Relaxed surfaces of Ga2SSe (R3m)

Miller indices refer to the conventional cell with roughly a = 3.6 Å, c = 23.2 Å. A slab's termination, or an adsorbate's site, needn't be the most stable one. Unless it was free, the lattice is the bulk crystal's, which may come from another functional.

A (0001) slab (4 Ga, 2 S and 2 Se atoms), relaxed in r2SCAN+rVV10 with the first 4 atoms held:
8
Lattice="3.6688 0 0 -1.8344 3.1773 0 0 0 26.4856" pbc="T T F"
Ga 0 2.118 10.437
Se 0 0 11.63
S 0 2.118 14.856
Ga 1.834 1.059 15.889
S 0 0 6.972
Ga 0 2.118 8.002
Ga 1.834 1.059 18.323
Se 0 2.118 19.518

A (11-20) slab (14 Ga, 7 S and 7 Se atoms), relaxed in r2SCAN+rVV10:
28
Lattice="6.3545 0 0 2.1182 7.8855 0 0 0 24.9463" pbc="T T F"
Se 4.142 3.541 6.676
S 6.375 6.77 7.034
Ga 6.056 2.451 7.307
Ga 6.067 0.019 7.473
Ga 3.232 2.448 8.651
Se 1.137 3.719 8.738
Ga 3.242 0.003 8.757
S 3.264 6.806 8.882
Ga 6.427 2.5 10.629
Se 4.281 3.64 10.574
Ga 0.072 0.049 10.683
S 6.422 6.935 10.67
Ga 3.257 0.084 12.473
Ga 3.249 2.507 12.473
Se 1.119 3.704 12.473
S 3.263 6.899 12.473
Ga 0.072 0.049 14.264
Ga 6.427 2.5 14.317
S 6.422 6.935 14.276
Se 4.281 3.64 14.373
S 3.264 6.806 16.065
Ga 3.242 0.003 16.189
Se 1.137 3.719 16.209
Ga 3.232 2.448 16.295
Ga 6.067 0.019 17.473
Ga 6.056 2.451 17.639
S 6.375 6.77 17.912
Se 4.142 3.541 18.271

A (1 0 -1 10) slab (14 Ga, 7 S and 7 Se atoms), relaxed in r2SCAN+rVV10 with the first 12 atoms held:
28
Lattice="3.6688 0 0 0 13.2041 0 0 0 27.1652" pbc="T T F"
Se 0 11.984 10.765
Ga 0 8.119 12.409
Ga 1.834 12.121 12.355
S 1.834 6.653 12.605
Se 1.834 1.329 12.662
Ga 0 1.465 14.252
Ga 1.834 10.668 14.307
S 0 9.201 14.503
Se 0 3.877 14.56
Ga 1.834 4.014 16.15
Ga 0 0.012 16.204
S 1.834 11.75 16.4
Se 0 6.172 7.146
S 1.834 2.742 7.616
Ga 0 3.858 8.186
Ga 1.834 6.891 8.547
Se 1.834 9.341 8.792
Ga 0 9.532 10.395
S 0 4.143 10.582
Ga 1.834 5.563 10.551
Se 1.834 6.491 16.424
Ga 0 6.693 17.972
Ga 1.834 2.501 18.076
S 0 1.058 18.313
Se 0 8.792 19.134
Ga 0 4.963 19.733
S 1.834 3.555 20.199
Ga 1.834 7.474 20.39

A (10-17) slab (14 Ga, 7 S and 7 Se atoms), relaxed in r2SCAN+rVV10 with the first 12 atoms held:
28
Lattice="3.6688 0 0 -1.8344 10.8232 0 0 0 29.4182" pbc="T T F"
Se 1.834 1.932 11.6
S 1.834 7.184 12.477
Ga 0 8.662 12.541
Ga 0 1.788 13.189
Se 0 4.108 13.915
S 0 9.36 14.792
Ga 0 0.015 14.856
Ga 1.834 3.964 15.504
Se 1.834 6.284 16.229
S 0 0.713 17.107
Ga 1.834 2.191 17.171
Ga 0 6.14 17.818
S 1.834 4.237 6.862
Se 0 7.693 7.016
Ga 0 5.229 7.625
Ga 1.834 8.152 8.518
Se 1.834 10.517 9.195
S 0 5.085 10.032
Ga 1.834 6.483 10.26
Ga 0 10.407 10.804
Se 0 8.523 18.536
S 1.834 2.84 19.426
Ga 0 4.306 19.449
Ga 1.834 8.418 20.099
Ga 1.834 6.422 21.551
Se 1.834 10.277 21.622
S 0 4.948 21.726
Ga 0 8.745 22.616
